Relaxed structures from a DFT study of the Σ77 (8-23)[11-2] symmetric tilt grain boundary in diamond-cubic Si

They can include metastable forms and reference structures, such as a clean host or a free molecule. Learned potentials proposed many of the starting structures, and made any amorphous part.

One form of the boundary (Si204), relaxed in r2SCAN:
204
Lattice="6.6678 0 0 -2.2226 19.5033 0 0 0 32.1465" pbc="T T T"
Si 0.566 9.893 0.002
Si 3.948 6.774 0.192
Si -0.586 13.554 0.287
Si -1.69 17.247 0.344
Si 2.782 10.557 0.435
Si 1.62 14.229 0.732
Si 6.084 1.422 0.855
Si 0.512 17.86 0.873
Si 1.652 2.082 1.222
Si 5.037 4.999 1.351
Si 3.959 8.769 1.433
Si 0.634 5.544 1.808
Si 2.752 12.484 1.837
Si -0.514 9.402 2.06
Si 1.565 16.156 2.095
Si 2.735 0.285 2.179
Si 4.982 13.05 2.312
Si 3.836 16.711 2.282
Si 4.861 0.911 2.826
Si 1.764 3.712 2.944
Si 0.63 7.547 3.046
Si 3.973 4.454 3.448
Si 2.861 8.276 3.398
Si -0.505 11.36 3.492
Si 4.926 15.051 3.513
Si 3.827 18.593 3.595
Si 1.688 12.12 3.917
Si 1.433 0.081 4.059
Si 0.341 15.843 4.143
Si 5.104 2.576 4.515
Si 3.892 6.538 4.648
Si 0.835 2.309 4.735
Si 2.906 10.245 4.709
Si -0.508 7.025 5.032
Si 1.547 14.146 5.297
Si 5.05 10.816 5.52
Si 3.64 15.202 5.457
Si -0.443 17.727 5.48
Si 3.821 17.573 5.685
Si -0.418 8.981 6.308
Si 1.877 9.31 6.514
Si 2.657 7.031 6.628
Si 4.209 1.949 6.652
Si 1.812 2.186 6.938
Si 0.565 5.989 6.905
Si 2.65 19.064 7.133
Si 4.031 14.222 7.54
Si 0.592 18.023 7.529
Si 4.64 11.885 7.621
Si 1.672 14.162 7.725
Si 0.681 3.934 8.095
Si -0.574 7.622 8.193
Si 2.726 10.598 8.273
Si 1.609 0.309 8.462
Si 5.122 3.179 8.539
Si 3.89 7.008 8.6
Si 0.618 16.016 8.784
Si 3.89 19.164 9.094
Si 1.487 12.341 9.204
Si -1.599 15.372 9.301
Si -0.708 11.756 9.631
Si 3.938 4.958 9.705
Si 2.839 8.782 9.746
Si 5.031 1.438 10.143
Si 0.587 8.179 10.129
Si 1.689 4.435 10.184
Si 3.907 17.156 10.336
Si 2.774 0.804 10.48
Si 4.96 13.543 10.78
Si 1.683 16.539 10.823
Si -0.601 9.928 11.144
Si 2.716 12.901 11.183
Si 0.599 6.184 11.366
Si 1.659 2.549 11.601
Si 5.026 5.538 11.746
Si 3.901 9.274 11.736
Si 0.564 18.355 11.852
Si 6.128 1.916 12.148
Si 1.632 14.669 12.268
Si -1.645 17.677 12.358
Si 2.758 11.085 12.721
Si -0.582 14.038 12.781
Si 3.92 7.286 12.953
Si 5.007 3.697 13.186
Si 0.535 10.443 13.157
Si 1.691 6.68 13.396
Si 3.908 19.447 13.445
Si 2.782 3.046 13.613
Si -1.675 15.819 13.839
Si 1.674 18.839 13.891
Si -0.591 12.21 14.249
Si 2.765 15.167 14.269
Si 0.566 8.464 14.473
Si 1.698 4.784 14.78
Si 3.858 11.591 14.761
Si 2.789 1.119 14.961
Si 5.017 7.834 14.968
Si 6.12 4.219 15.174
Si 1.655 16.937 15.303
Si 0.587 0.438 15.452
Si 2.733 13.393 15.829
Si -0.545 16.307 15.867
Si 3.879 9.611 16.075
Si 0.497 12.73 16.265
Si 6.136 2.256 16.417
Si 5.031 5.949 16.36
Si 1.663 8.947 16.508
Si 2.825 5.274 16.806
Si 3.933 1.644 16.947
Si -1.639 18.081 16.928
Si 2.793 17.421 17.296
Si -0.591 14.504 17.424
Si 0.486 10.734 17.507
Si 1.693 7.019 17.91
Si 3.811 13.96 17.881
Si 4.959 10.101 18.133
Si 2.88 3.348 18.168
Si 1.71 19.219 18.252
Si 0.609 2.792 18.355
Si -0.537 6.453 18.385
Si -0.416 18.593 18.899
Si 2.682 15.791 19.017
Si 3.816 11.956 19.119
Si 1.584 11.228 19.471
Si 0.472 15.049 19.521
Si -0.48 4.453 19.586
Si 4.951 8.144 19.565
Si 0.618 0.91 19.669
Si 2.757 7.383 19.99
Si 3.012 19.422 20.132
Si 4.104 3.661 20.216
Si -0.658 16.927 20.588
Si 0.553 12.965 20.721
Si 1.539 9.258 20.782
Si 3.61 17.195 20.808
Si 4.953 12.478 21.105
Si 2.898 5.357 21.37
Si 0.805 4.301 21.53
Si 4.889 1.776 21.553
Si -0.605 8.687 21.593
Si 0.624 1.93 21.759
Si 4.863 10.522 22.382
Si 2.568 10.193 22.587
Si 1.788 12.473 22.701
Si 0.236 17.554 22.725
Si 3.88 13.514 22.979
Si 2.633 17.317 23.011
Si 1.795 0.44 23.206
Si 3.853 1.48 23.603
Si 0.414 5.281 23.613
Si -0.195 7.618 23.694
Si 2.774 5.341 23.798
Si 3.764 15.57 24.168
Si 1.719 8.905 24.347
Si 5.019 11.881 24.266
Si 2.837 19.194 24.536
Si -0.677 16.324 24.613
Si 0.555 12.496 24.673
Si 3.827 3.487 24.857
Si 0.556 0.339 25.167
Si 2.958 7.163 25.277
Si 6.044 4.131 25.374
Si 5.153 7.748 25.704
Si 1.607 10.721 25.819
Si 0.507 14.545 25.779
Si 3.858 11.324 26.202
Si -0.585 18.065 26.217
Si 2.757 15.069 26.258
Si 0.538 2.347 26.409
Si 1.671 18.699 26.553
Si 2.763 2.965 26.896
Si -0.515 5.96 26.853
Si 5.046 9.575 27.217
Si 1.729 6.602 27.256
Si 3.847 13.319 27.439
Si 2.786 16.954 27.674
Si 0.544 10.229 27.809
Si -0.581 13.965 27.819
Si 3.881 1.149 27.925
Si -1.683 17.587 28.221
Si 2.813 4.835 28.341
Si 6.09 1.826 28.432
Si 1.687 8.418 28.794
Si 5.027 5.465 28.854
Si 0.525 12.218 29.026
Si 3.91 9.06 29.23
Si -0.561 15.806 29.259
Si 0.537 0.056 29.518
Si 2.755 12.823 29.47
Si 1.663 16.457 29.686
Si 6.121 3.684 29.912
Si 2.771 0.665 29.964
Si 1.681 4.336 30.343
Si 5.036 7.293 30.322
Si 3.879 11.04 30.546
Si 0.587 7.912 30.835
Si 2.747 14.719 30.853
Si -0.571 11.669 31.041
Si 1.656 18.384 31.034
Si -1.675 15.284 31.247
Si 2.791 2.566 31.376
Si 3.858 19.065 31.525
Si 4.99 3.197 31.94
Si 1.712 6.11 31.903

One form of the boundary (Si204), relaxed in r2SCAN:
204
Lattice="6.6678 0 0 -2.2226 19.5033 0 0 0 32.0986" pbc="T T T"
Si 5.161 4.295 0.126
Si 1.846 7.285 0.086
Si 0.727 11.012 0.377
Si 4.06 7.926 0.579
Si -0.394 14.72 0.66
Si -1.5 18.374 0.843
Si 2.935 11.674 0.863
Si 1.848 15.286 1.107
Si 6.299 2.522 1.167
Si 0.709 19.041 1.318
Si 5.182 6.124 1.612
Si 1.833 3.158 1.718
Si 4.047 9.88 1.933
Si 0.743 6.762 2.083
Si 2.91 13.535 2.298
Si 1.847 17.263 2.342
Si -0.406 10.519 2.376
Si -1.523 14.206 2.668
Si 2.964 1.396 2.784
Si 4.052 17.893 2.888
Si 5.196 2.025 3.193
Si 1.836 4.991 3.223
Si 0.76 8.734 3.352
Si 4.083 5.591 3.626
Si -0.452 12.423 3.79
Si 2.94 9.392 3.974
Si -1.544 16.124 4.012
Si 6.333 0.307 4.292
Si 1.762 12.991 4.318
Si 0.716 16.766 4.301
Si 5.199 3.801 4.739
Si 1.882 0.918 4.831
Si 4.079 7.547 4.913
Si 0.724 4.459 5.285
Si -0.36 8.215 5.29
Si 2.912 11.262 5.509
Si 1.7 15.014 5.488
Si 0.846 18.61 5.725
Si 5.141 11.986 5.866
Si 3.875 15.564 5.958
Si 3.008 19.34 6.308
Si 1.912 2.702 6.422
Si 0.69 6.491 6.499
Si -0.372 10.1 6.671
Si 4.191 3.297 6.846
Si 2.947 6.924 6.86
Si 5.066 13.987 7.204
Si 4.081 17.494 7.196
Si 0.412 15.22 7.424
Si 1.771 10.595 7.541
Si -0.245 17.57 7.466
Si 5.255 1.508 8.041
Si 4.205 5.314 8.059
Si -0.639 6.821 8.433
Si 2.936 8.679 8.355
Si 5.203 9.123 8.436
Si 0.89 1.91 8.456
Si -0.798 19.085 9.157
Si 0.654 14.181 9.492
Si 3.818 17.941 9.478
Si 1.237 11.802 9.552
Si 4.96 14.112 9.632
Si 4.824 0.315 10.193
Si 3.287 4.916 10.169
Si -0.708 10.526 10.175
Si 2.586 7.292 10.27
Si 1.479 3.326 10.416
Si 0.317 6.95 10.559
Si 3.878 15.956 10.723
Si 0.497 19.245 11.029
Si 4.721 12.29 11.099
Si 1.649 15.365 11.245
Si 2.514 11.752 11.57
Si 0.255 4.951 11.698
Si -0.699 8.738 11.675
Si 1.58 1.541 12.01
Si 4.672 4.539 12.112
Si 3.722 8.15 12.103
Si 0.479 17.193 12.234
Si 5.975 0.864 12.256
Si 1.504 13.541 12.714
Si -1.751 16.564 12.734
Si 2.555 9.919 13.065
Si -0.748 12.895 13.09
Si 4.784 2.568 13.44
Si 3.688 6.223 13.409
Si 0.39 9.245 13.648
Si 1.443 5.536 13.709
Si 3.763 18.413 13.697
Si 2.611 1.945 14.066
Si 4.842 14.689 14.172
Si 1.565 17.716 14.257
Si -0.736 11.067 14.612
Si 2.623 14.065 14.698
Si 0.378 7.286 14.914
Si 3.708 10.437 15.064
Si 1.488 3.705 15.151
Si 0.41 19.469 15.346
Si 4.819 6.702 15.387
Si 5.92 3.051 15.504
Si 1.516 15.855 15.734
Si -1.83 18.872 15.776
Si 2.599 12.218 16.135
Si -0.715 15.209 16.175
Si 3.718 8.491 16.426
Si 0.385 11.578 16.628
Si 4.84 4.783 16.709
Si 5.945 1.129 16.892
Si 1.51 7.83 16.913
Si 2.597 4.218 17.156
Si -1.854 16.982 17.216
Si 3.736 0.462 17.368
Si -0.736 13.379 17.662
Si 2.612 16.345 17.768
Si 0.398 9.623 17.982
Si 3.702 12.741 18.133
Si 1.535 5.969 18.347
Si 2.598 2.24 18.392
Si 4.851 8.985 18.426
Si 5.969 5.298 18.717
Si 1.482 18.107 18.834
Si 0.394 1.61 18.937
Si -0.75 17.478 19.242
Si 2.609 14.512 19.272
Si 3.685 10.77 19.402
Si 0.362 13.912 19.676
Si 4.897 7.08 19.84
Si 1.506 10.111 20.023
Si 5.99 3.379 20.061
Si -1.888 19.197 20.342
Si 3.73 2.737 20.35
Si 2.683 6.513 20.367
Si -0.754 15.702 20.789
Si 2.563 18.585 20.88
Si 0.367 11.956 20.963
Si 4.806 11.288 21.339
Si 3.721 15.044 21.334
Si 2.745 4.489 21.537
Si 1.534 8.241 21.558
Si 3.599 0.893 21.774
Si -0.695 7.517 21.916
Si 0.57 3.939 22.008
Si 1.437 0.163 22.358
Si 3.755 13.012 22.548
Si 2.533 16.801 22.471
Si 4.817 9.404 22.72
Si 1.499 12.579 22.909
Si 0.254 16.206 22.895
Si 0.364 2.009 23.246
Si -0.621 5.516 23.253
Si 4.691 1.933 23.515
Si 4.033 4.283 23.473
Si 2.674 8.909 23.59
Si 0.24 14.19 24.108
Si -0.81 17.996 24.091
Si 1.51 10.824 24.404
Si -0.758 10.38 24.485
Si 5.084 12.683 24.482
Si 3.555 17.593 24.505
Si 5.243 0.419 25.206
Si 0.628 1.562 25.527
Si 3.791 5.322 25.542
Si 3.208 7.702 25.601
Si -0.514 5.392 25.682
Si 5.153 8.977 26.224
Si 1.158 14.587 26.218
Si -0.379 19.188 26.242
Si 1.859 12.212 26.32
Si 2.966 16.178 26.465
Si 4.128 12.554 26.609
Si 0.567 3.547 26.772
Si 3.948 0.258 27.079
Si -0.276 7.214 27.148
Si 2.796 4.138 27.294
Si 1.931 7.751 27.619
Si 5.144 10.765 27.724
Si 4.19 14.552 27.748
Si 2.865 17.962 28.059
Si 0.723 11.353 28.152
Si -0.227 14.964 28.161
Si 3.967 2.31 28.283
Si -1.529 18.639 28.305
Si 6.196 2.939 28.783
Si 2.941 5.963 28.764
Si 5.193 6.608 29.139
Si 1.89 9.584 29.114
Si 0.758 13.28 29.458
Si -0.339 16.935 29.489
Si 0.682 1.09 29.746
Si 4.055 10.259 29.697
Si 3.002 13.967 29.758
Si 1.834 17.559 30.116
Si -0.396 4.814 30.221
Si 2.88 1.787 30.306
Si 1.823 5.438 30.747
Si 5.181 8.437 30.661
Si 4.067 12.218 30.963
Si 0.737 9.066 31.113
Si 2.958 15.798 31.2
Si 4.036 0.035 31.396
Si -0.374 12.801 31.436
Si -1.474 16.452 31.553
Si 6.275 0.632 31.826
Si 2.929 3.648 31.784

One form of the boundary (Si200), relaxed in r2SCAN:
200
Lattice="6.6678 0 0 -2.2226 19.5033 0 0 0 31.4439" pbc="T T T"
Si -0.894 10.44 -0.001
Si 2.416 7.424 0.255
Si 4.663 14.042 0.359
Si 1.312 11.078 0.536
Si 3.506 17.753 0.782
Si 0.219 14.677 0.86
Si 4.619 1.912 1.1
Si -0.955 18.421 1.237
Si 3.538 5.64 1.26
Si 0.176 2.571 1.531
Si 2.44 9.322 1.648
Si 5.733 6.301 1.814
Si 4.676 9.94 2.034
Si 1.304 12.912 2.027
Si 0.235 16.63 2.168
Si 3.561 13.504 2.393
Si 1.235 0.807 2.672
Si 2.408 17.285 2.819
Si 0.153 4.505 2.874
Si 3.463 1.378 3.143
Si 2.409 5.142 3.203
Si -0.87 8.23 3.175
Si 4.666 11.729 3.552
Si 1.357 8.824 3.696
Si 3.553 15.433 3.723
Si 0.193 12.374 4.095
Si -0.89 16.106 4.102
Si 3.39 3.379 4.367
Si 2.389 19.161 4.354
Si 2.54 7.002 4.606
Si 0.17 0.392 4.753
Si 5.59 3.939 4.825
Si 4.705 7.739 5.181
Si 1.372 10.625 5.256
Si 0.157 14.391 5.323
Si -0.9 17.985 5.492
Si 3.655 11.214 5.662
Si 2.421 14.796 5.666
Si 0.117 2.393 6.128
Si 5.79 5.881 6.058
Si 2.155 3.58 6.365
Si 1.469 5.955 6.362
Si 1.242 18.457 6.373
Si 4.706 9.434 6.876
Si 3.67 13.21 6.893
Si 2.401 16.548 7.153
Si 4.658 17.02 7.245
Si 0.338 9.847 7.291
Si -1.176 14.718 7.256
Si 0.857 7.515 7.993
Si 3.249 2.499 8.143
Si 5.692 2.469 8.274
Si 5.463 6.387 8.325
Si 2.919 0.136 8.391
Si 4.249 8.267 9.023
Si 2.73 12.83 8.999
Si -1.328 18.496 8.963
Si 2.026 15.195 9.083
Si 0.912 11.26 9.255
Si -0.244 14.883 9.386
Si 5.487 4.446 9.622
Si 6.324 0.782 9.865
Si 2.144 7.682 9.86
Si 3.273 3.81 10.121
Si 4.164 0.135 10.429
Si -0.311 12.888 10.544
Si -1.286 16.692 10.455
Si 1.002 9.469 10.839
Si 4.104 12.468 10.95
Si 3.153 16.062 10.911
Si 2.092 5.643 11.075
Si 5.397 8.799 11.085
Si 3.158 1.958 11.56
Si -0.104 5.008 11.611
Si 0.882 1.368 11.876
Si 1.976 17.81 11.887
Si 3.115 14.152 12.244
Si 4.206 10.495 12.268
Si -0.206 17.177 12.427
Si 5.39 6.854 12.532
Si 0.873 13.463 12.564
Si 2.036 9.858 12.887
Si -0.179 3.129 13.051
Si 3.192 6.165 13.088
Si -1.319 19.008 13.375
Si 4.268 2.487 13.569
Si -0.221 15.241 13.711
Si 3.142 18.347 13.851
Si 0.914 11.594 13.977
Si 2.04 7.911 14.214
Si 4.237 14.634 14.23
Si 5.339 10.975 14.327
Si 3.147 4.314 14.558
Si -0.207 7.312 14.605
Si 4.269 0.586 14.964
Si 0.935 3.651 15.074
Si 3.141 16.444 15.247
Si -0.19 19.491 15.401
Si 4.251 12.696 15.532
Si 5.339 9.063 15.721
Si 0.914 15.804 15.69
Si 2.029 12.079 15.977
Si -0.218 5.461 16.081
Si 3.134 8.425 16.258
Si 0.939 1.75 16.504
Si 4.226 4.826 16.582
Si -0.173 17.592 16.822
Si 5.4 1.082 16.959
Si 0.907 13.863 16.982
Si 4.269 16.932 17.253
Si 2.005 10.181 17.37
Si -1.288 13.202 17.536
Si 3.141 6.591 17.749
Si -0.231 9.563 17.756
Si 4.21 2.873 17.89
Si 0.884 5.999 18.115
Si 3.21 18.696 18.394
Si 2.037 2.218 18.541
Si 4.292 14.998 18.596
Si 5.315 11.274 18.897
Si 2.036 14.361 18.924
Si 0.983 18.126 18.865
Si -0.221 7.775 19.274
Si 0.893 4.071 19.445
Si 3.088 10.679 19.418
Si 5.335 3.398 19.824
Si 4.253 7.129 19.817
Si 2.057 0.342 20.076
Si 1.055 16.124 20.089
Si 1.906 12.502 20.328
Si -1.145 15.564 20.547
Si 4.276 19.111 20.475
Si -0.26 11.764 20.903
Si 4.288 5.112 21.045
Si 3.073 8.879 20.978
Si 5.345 1.518 21.214
Si 2.025 4.707 21.388
Si 0.791 8.29 21.384
Si -1.344 13.622 21.78
Si 4.328 17.11 21.85
Si 3.204 1.046 22.094
Si 2.976 13.548 22.084
Si 2.29 15.923 22.087
Si 0.775 6.293 22.615
Si -0.26 10.069 22.598
Si 2.044 2.955 22.875
Si -0.212 2.483 22.967
Si 5.622 4.785 22.977
Si 4.108 9.657 23.013
Si 3.589 11.988 23.715
Si 1.196 17.004 23.865
Si -1.018 13.116 24.047
Si -1.247 17.034 23.996
Si 1.526 19.368 24.113
Si 5.773 1.007 24.685
Si 1.715 6.673 24.721
Si 0.196 11.236 24.745
Si 2.419 4.309 24.805
Si 3.533 8.244 24.976
Si 4.689 4.621 25.108
Si -1.042 15.057 25.344
Si 2.301 11.822 25.581
Si -1.879 18.721 25.587
Si 1.172 15.693 25.842
Si 5.731 2.811 26.177
Si 0.282 19.368 26.151
Si 4.756 6.615 26.266
Si 1.292 3.441 26.633
Si 3.443 10.035 26.561
Si 0.341 7.035 26.672
Si -0.952 10.704 26.807
Si 2.353 13.861 26.797
Si 4.55 14.496 27.333
Si 1.287 17.545 27.282
Si 2.469 1.693 27.609
Si 3.563 18.135 27.598
Si 1.33 5.351 27.966
Si 0.239 9.008 27.99
Si 4.651 2.326 28.149
Si 3.572 6.04 28.286
Si -0.945 12.649 28.254
Si 2.409 9.645 28.609
Si 1.253 13.338 28.81
Si 4.625 16.375 28.773
Si 5.764 0.495 29.097
Si 0.177 17.017 29.291
Si 4.666 4.263 29.433
Si 1.303 1.156 29.573
Si 3.531 7.909 29.699
Si 2.406 11.592 29.936
Si 0.208 4.869 29.952
Si -0.893 8.529 30.049
Si 4.652 12.191 30.327
Si 1.298 15.189 30.28
Si 0.176 18.917 30.686
Si 3.51 15.853 30.796
Si 1.304 3.06 30.969
Si 4.635 0.012 31.123
Si 0.194 6.808 31.254
Si 3.532 3.7 31.412

The cleaved cell (Si204), relaxed in r2SCAN:
204
Lattice="6.6678 0 0 -2.2226 19.5033 0 0 0 45.1465" pbc="T T F"
Si 1.775 9.626 6.573
Si 0.281 5.948 6.905
Si 4.104 2.122 7.088
Si 2.017 7.371 7.242
Si -0.36 9.883 7.336
Si 4.289 14.071 7.546
Si 0.408 17.911 7.476
Si 1.971 2.26 7.827
Si 2.126 19.373 7.772
Si 4.859 11.647 8.061
Si -0.7 7.735 8.22
Si 0.592 4.089 8.421
Si 2.789 10.607 8.461
Si 2.188 14.277 8.471
Si 1.606 0.165 8.739
Si 3.788 7.043 8.732
Si 5.087 3.264 8.919
Si 0.707 16.074 9.007
Si 3.858 19.086 9.291
Si 1.613 12.308 9.542
Si -1.531 15.282 9.454
Si 2.735 8.785 9.939
Si 3.884 5.039 9.976
Si -0.593 11.762 10.079
Si 0.477 8.163 10.284
Si 5.008 1.405 10.4
Si 1.668 4.445 10.497
Si 3.949 17.081 10.549
Si 2.752 0.763 10.774
Si 5.029 13.58 11.094
Si 1.725 16.528 11.097
Si -0.596 9.879 11.466
Si 2.808 12.893 11.521
Si 0.557 6.212 11.614
Si 1.646 2.529 11.877
Si 3.861 9.265 11.95
Si 4.992 5.573 12.013
Si 0.597 18.331 12.152
Si 6.12 1.877 12.416
Si 1.674 14.665 12.551
Si -1.621 17.645 12.597
Si 2.768 11.054 13.018
Si -0.533 14.05 13.091
Si 3.894 7.306 13.22
Si 4.987 3.686 13.415
Si 0.543 10.409 13.465
Si 1.668 6.693 13.65
Si 3.929 19.412 13.71
Si 2.773 3.03 13.881
Si -1.647 15.823 14.126
Si 1.699 18.82 14.183
Si -0.58 12.195 14.529
Si 2.796 15.161 14.555
Si 0.567 8.449 14.781
Si 1.687 4.781 15.026
Si 3.873 11.568 15.051
Si 2.803 1.106 15.235
Si 5.005 7.837 15.239
Si 6.109 4.204 15.412
Si 1.678 16.923 15.594
Si 0.602 0.417 15.719
Si 2.745 13.378 16.105
Si -0.525 16.306 16.154
Si 3.883 9.598 16.371
Si 0.509 12.716 16.545
Si 5.024 5.934 16.611
Si 6.142 2.244 16.669
Si 1.668 8.931 16.806
Si 2.817 5.265 17.061
Si 3.944 1.631 17.218
Si -1.622 18.075 17.213
Si 2.813 17.411 17.582
Si -0.58 14.494 17.7
Si 0.493 10.724 17.791
Si 1.695 7 18.192
Si 3.823 13.945 18.158
Si 2.883 3.337 18.429
Si 4.968 10.089 18.422
Si 1.725 19.21 18.53
Si 0.613 2.779 18.614
Si -0.54 6.435 18.644
Si -0.4 18.587 19.181
Si 2.695 15.778 19.298
Si 3.824 11.945 19.4
Si 4.956 8.125 19.841
Si 1.592 11.217 19.752
Si 0.483 15.04 19.796
Si 0.628 0.904 19.94
Si -0.478 4.437 19.851
Si 2.761 7.368 20.269
Si 3.025 19.41 20.41
Si 4.106 3.646 20.481
Si -0.646 16.918 20.864
Si 0.562 12.957 20.997
Si 1.545 9.245 21.06
Si 3.623 17.183 21.086
Si 4.962 12.471 21.382
Si 2.904 5.341 21.64
Si 4.895 1.765 21.828
Si 0.808 4.292 21.8
Si -0.598 8.672 21.87
Si 0.63 1.923 22.03
Si 4.871 10.512 22.655
Si 2.576 10.184 22.862
Si 1.797 12.467 22.976
Si 0.246 17.545 23
Si 3.888 13.51 23.253
Si 2.643 17.306 23.288
Si 1.803 0.429 23.479
Si 3.862 1.468 23.88
Si 0.424 5.266 23.89
Si -0.183 7.603 23.971
Si 2.785 5.322 24.065
Si 3.771 15.562 24.45
Si 5.028 11.878 24.535
Si 1.731 8.893 24.62
Si 2.847 19.18 24.812
Si 0.562 12.496 24.945
Si -0.669 16.317 24.886
Si 3.837 3.475 25.135
Si 0.566 0.324 25.443
Si 2.97 7.144 25.539
Si 6.053 4.117 25.657
Si 5.164 7.73 25.978
Si 1.616 10.72 26.081
Si 0.513 14.544 26.057
Si 3.866 11.324 26.468
Si 2.761 15.063 26.542
Si -0.575 18.051 26.496
Si 0.552 2.33 26.686
Si 1.683 18.682 26.831
Si -0.51 5.945 27.143
Si 2.774 2.953 27.175
Si 1.743 6.579 27.514
Si 5.056 9.573 27.469
Si 3.853 13.312 27.718
Si 2.791 16.942 27.97
Si 0.549 10.231 28.063
Si -0.578 13.973 28.098
Si 3.899 1.135 28.193
Si -1.671 17.567 28.503
Si 2.821 4.82 28.628
Si 6.109 1.803 28.709
Si 1.698 8.412 29.017
Si 5.032 5.447 29.155
Si 0.529 12.221 29.279
Si 3.912 9.063 29.471
Si -0.555 15.798 29.568
Si 2.757 12.815 29.746
Si 0.556 0.03 29.8
Si 1.672 16.449 29.994
Si 2.79 0.648 30.224
Si 6.145 3.653 30.194
Si 1.698 4.324 30.643
Si 5.025 7.315 30.586
Si 3.876 11.022 30.811
Si 0.59 7.906 31.034
Si 2.763 14.701 31.146
Si -0.578 11.678 31.28
Si 1.662 18.391 31.335
Si 2.824 2.534 31.642
Si -1.665 15.271 31.568
Si 3.884 19.024 31.813
Si 5.025 3.144 32.219
Si 1.706 6.149 32.161
Si 0.561 9.883 32.308
Si 3.924 6.829 32.611
Si -0.563 13.528 32.725
Si 2.76 10.529 32.838
Si -1.681 17.224 32.842
Si 1.643 14.21 33.173
Si 6.152 1.365 33.301
Si 0.519 17.87 33.327
Si 1.723 2.063 33.652
Si 5.049 5.023 33.658
Si 3.865 8.778 33.97
Si 0.6 5.591 34.2
Si -0.537 9.411 34.337
Si 2.774 12.432 34.25
Si 1.59 16.161 34.507
Si 2.772 0.264 34.702
Si 5.01 12.973 34.744
Si 3.864 16.69 34.82
Si 4.969 0.765 35.308
Si 1.791 3.797 35.263
Si 0.522 7.594 35.453
Si 4.005 4.593 35.74
Si -0.449 11.251 35.842
Si 2.711 8.203 36.007
Si -1.661 14.943 35.995
Si 5.438 2.786 36.319
Si 1.704 12.142 36.347
Si 3.874 18.436 36.362
Si 1.46 0.285 36.625
Si 0.436 15.84 36.557
Si 3.075 10.299 36.931
Si 5.45 7.881 36.968
Si 0.882 2.611 37.15
Si 3.722 6.432 37.278
Si 3.404 15.372 37.601
Si 5.21 10.124 37.665
Si -0.722 17.724 37.678
Si 1.529 14.092 37.833
Si 3.749 17.52 38.573
